Relaxed structures: Fm-3m TiN(100) on I4/mcm Hf2Si(001)

5 cells of TiN(100) on 1 of Hf2Si(001), with [031] along [100]; the film is strained by −2.3% and −2.3% in the plane and +1.0% along its normal. The learned potential PET-MAD placed the film on the substrate, for up to three pairs of terminations. DFT then relaxed up to 6 Å on each side of the interface, with the rest of the substrate held and the rest of the film rigid, and the same atoms of each slab alone.

The interface (20 Hf, 30 N, 10 Si and 30 Ti atoms), relaxed in r2SCAN+rVV10:
90
Lattice="6.5379 0 0 0 6.5379 0 0 0 38.4" pbc="T T F"
Si 6.536 0.005 6.979
Si 3.271 3.27 6.978
Hf 2.174 1.095 8.117
Hf 5.445 2.179 8.123
Hf 1.094 4.365 8.114
Hf 4.362 5.445 8.116
Si 0.001 0 9.428
Si 3.267 3.271 9.428
Hf 4.286 1.019 10.7
Hf 1.018 2.25 10.702
Hf 5.519 4.287 10.701
Hf 2.249 5.52 10.703
Si 0 0 12.013
Si 3.269 3.269 12.013
Hf 2.246 1.023 13.302
Hf 5.515 2.246 13.302
Hf 1.023 4.292 13.302
Hf 4.292 5.515 13.302
Si 0 0 14.589
Si 3.269 3.269 14.581
Hf 4.297 1.017 15.868
Hf 1.017 2.241 15.869
Hf 5.52 4.297 15.869
Hf 2.241 5.52 15.869
Si 0 0 17.245
Si 3.269 3.269 17.164
Hf 2.275 1.097 18.456
Hf 5.44 2.275 18.456
Hf 1.097 4.262 18.456
Hf 4.262 5.441 18.456
N 2.576 1.31 20.663
N 5.227 2.577 20.662
N 1.308 3.961 20.663
N 3.96 5.228 20.663
N 6.537 0 20.813
Ti 3.268 3.269 20.822
Ti 4.575 0.647 20.887
Ti 0.646 1.961 20.887
Ti 5.889 4.577 20.887
Ti 1.96 5.891 20.887
Ti 6.537 0 22.939
N 4.571 0.653 22.912
Ti 2.609 1.314 22.89
N 0.651 1.965 22.912
Ti 5.223 2.61 22.89
N 3.268 3.269 22.88
Ti 1.312 3.928 22.89
N 5.884 4.573 22.912
Ti 3.927 5.224 22.89
N 1.964 5.885 22.912
Ti 4.571 0.653 25.01
N 2.614 1.31 25.042
Ti 0.652 1.966 25.01
N 5.227 2.615 25.042
Ti 3.268 3.269 25
N 1.308 3.923 25.042
Ti 5.883 4.572 25.01
N 3.922 5.228 25.042
Ti 1.964 5.885 25.01
N 6.537 0 25.07
N 4.576 0.653 27.149
N 0.653 1.961 27.149
N 3.268 3.268 27.149
N 5.884 4.576 27.149
N 1.961 5.883 27.149
Ti 6.536 0 27.182
Ti 2.613 1.308 27.182
Ti 5.229 2.615 27.182
Ti 1.306 3.923 27.182
Ti 3.921 5.23 27.182
Ti 4.572 0.651 29.273
N 2.612 1.305 29.296
Ti 0.649 1.959 29.273
N 5.227 2.613 29.296
Ti 3.264 3.267 29.273
N 1.304 3.921 29.296
Ti 5.879 4.574 29.273
N 3.92 5.228 29.296
Ti 1.956 5.882 29.273
N 6.535 6.536 29.296
Ti 2.612 1.305 31.299
Ti 5.228 2.613 31.299
Ti 1.305 3.92 31.299
Ti 3.92 5.228 31.299
Ti 6.535 6.535 31.299
N 4.575 0.653 31.509
N 0.652 1.961 31.509
N 3.267 3.268 31.509
N 5.882 4.576 31.509
N 1.96 5.883 31.509

The strained slab of Fm-3m TiN(100) alone (30 N and 30 Ti atoms), relaxed in r2SCAN+rVV10:
60
Lattice="6.5379 0 0 0 6.5379 0 0 0 24" pbc="T T F"
N 6.535 0.003 6.607
N 2.612 1.311 6.607
N 5.227 2.618 6.607
N 1.305 3.926 6.607
N 3.92 5.233 6.607
Ti 4.574 0.657 6.802
Ti 0.651 1.964 6.802
Ti 3.266 3.272 6.802
Ti 5.881 4.58 6.802
Ti 1.958 5.887 6.802
Ti 6.535 0.003 8.834
N 4.574 0.657 8.787
Ti 2.612 1.311 8.834
N 0.651 1.964 8.787
Ti 5.227 2.618 8.834
N 3.266 3.272 8.787
Ti 1.305 3.926 8.834
N 5.881 4.58 8.787
Ti 3.92 5.233 8.834
N 1.959 5.887 8.787
Ti 4.574 0.657 10.886
Ti 0.651 1.964 10.886
Ti 3.266 3.272 10.886
Ti 5.881 4.579 10.886
Ti 1.958 5.887 10.886
N 6.535 0.003 10.962
N 2.612 1.31 10.962
N 5.227 2.618 10.962
N 1.305 3.926 10.962
N 3.92 5.233 10.962
Ti 6.535 0.003 13.086
N 4.575 0.656 13.052
Ti 2.612 1.311 13.086
N 0.652 1.964 13.052
Ti 5.227 2.619 13.086
N 3.267 3.272 13.052
Ti 1.304 3.926 13.086
N 5.882 4.579 13.052
Ti 3.92 5.234 13.086
N 1.96 5.887 13.052
N 6.533 0.001 15.199
Ti 4.57 0.655 15.176
N 2.611 1.309 15.199
Ti 0.647 1.962 15.176
N 5.226 2.616 15.199
Ti 3.263 3.27 15.176
N 1.303 3.924 15.199
Ti 5.878 4.577 15.176
N 3.918 5.231 15.199
Ti 1.955 5.885 15.176
Ti 6.534 0.001 17.202
Ti 2.611 1.308 17.202
Ti 5.226 2.616 17.202
Ti 1.304 3.923 17.202
Ti 3.919 5.231 17.202
N 4.574 0.656 17.412
N 0.651 1.964 17.412
N 3.266 3.272 17.412
N 5.881 4.579 17.412
N 1.958 5.887 17.412

The interface (20 Hf, 30 N, 10 Si and 30 Ti atoms), relaxed in r2SCAN+rVV10:
90
Lattice="6.5379 0 0 0 6.5379 0 0 0 38.4" pbc="T T F"
Si 3.275 3.272 6.885
Hf 2.204 1.096 8.096
Hf 5.445 2.21 8.103
Hf 1.098 4.335 8.096
Hf 4.327 5.446 8.102
Si 0.001 0 9.295
Si 3.268 3.27 9.356
Hf 4.293 1.018 10.596
Hf 1.019 2.244 10.6
Hf 5.521 4.294 10.598
Hf 2.244 5.521 10.601
Si 0.001 0 11.895
Si 3.271 3.269 11.928
Hf 2.246 1.023 13.202
Hf 5.515 2.246 13.202
Hf 1.023 4.292 13.202
Hf 4.292 5.515 13.202
Si 0 0 14.487
Si 3.269 3.269 14.46
Hf 4.301 1.017 15.766
Hf 1.017 2.237 15.767
Hf 5.521 4.301 15.766
Hf 2.237 5.52 15.767
Si 3.269 3.269 16.953
Si 0 0 17.075
Hf 2.163 1.003 18.413
Hf 5.534 2.163 18.413
Hf 1.003 4.373 18.413
Hf 4.374 5.534 18.413
Si 3.269 3.269 19.293
N 1.953 0.686 20.736
N 5.851 1.954 20.736
N 0.686 4.583 20.736
N 4.583 5.851 20.737
Ti 6.537 0 20.803
Ti 3.938 1.26 20.839
Ti 1.26 2.599 20.838
Ti 5.277 3.938 20.839
Ti 2.599 5.277 20.838
N 3.268 3.269 21.093
Ti 1.958 0.672 22.94
Ti 5.865 1.958 22.94
Ti 0.672 4.578 22.94
Ti 4.579 5.865 22.94
N 0 6.537 22.916
N 3.919 1.293 22.955
N 1.293 2.617 22.955
N 5.244 3.919 22.955
N 2.617 5.244 22.955
Ti 3.268 3.269 23.065
Ti 6.537 0 25.078
N 1.958 0.653 25.097
Ti 3.925 1.307 25.098
N 5.884 1.959 25.097
Ti 1.307 2.612 25.098
N 3.268 3.269 25.137
Ti 5.23 3.926 25.098
N 0.652 4.579 25.097
Ti 2.611 5.23 25.098
N 4.578 5.884 25.097
N 0 0 27.219
N 3.923 1.307 27.219
N 1.308 2.615 27.219
N 5.23 3.922 27.219
N 2.615 5.23 27.219
Ti 1.96 0.653 27.252
Ti 5.883 1.96 27.252
Ti 3.268 3.268 27.252
Ti 0.653 4.575 27.252
Ti 4.575 5.883 27.252
Ti 6.534 0.001 29.343
Ti 3.918 1.309 29.343
Ti 1.303 2.616 29.343
Ti 5.226 3.924 29.343
Ti 2.611 5.232 29.343
N 1.959 0.655 29.365
N 5.882 1.963 29.365
N 3.266 3.27 29.365
N 0.651 4.578 29.365
N 4.574 5.885 29.365
Ti 1.959 0.655 31.369
Ti 5.882 1.963 31.369
Ti 3.267 3.271 31.369
Ti 0.652 4.578 31.369
Ti 4.574 5.886 31.369
N 6.537 0 31.579
N 3.922 1.307 31.579
N 1.306 2.615 31.579
N 5.229 3.922 31.579
N 2.614 5.23 31.579
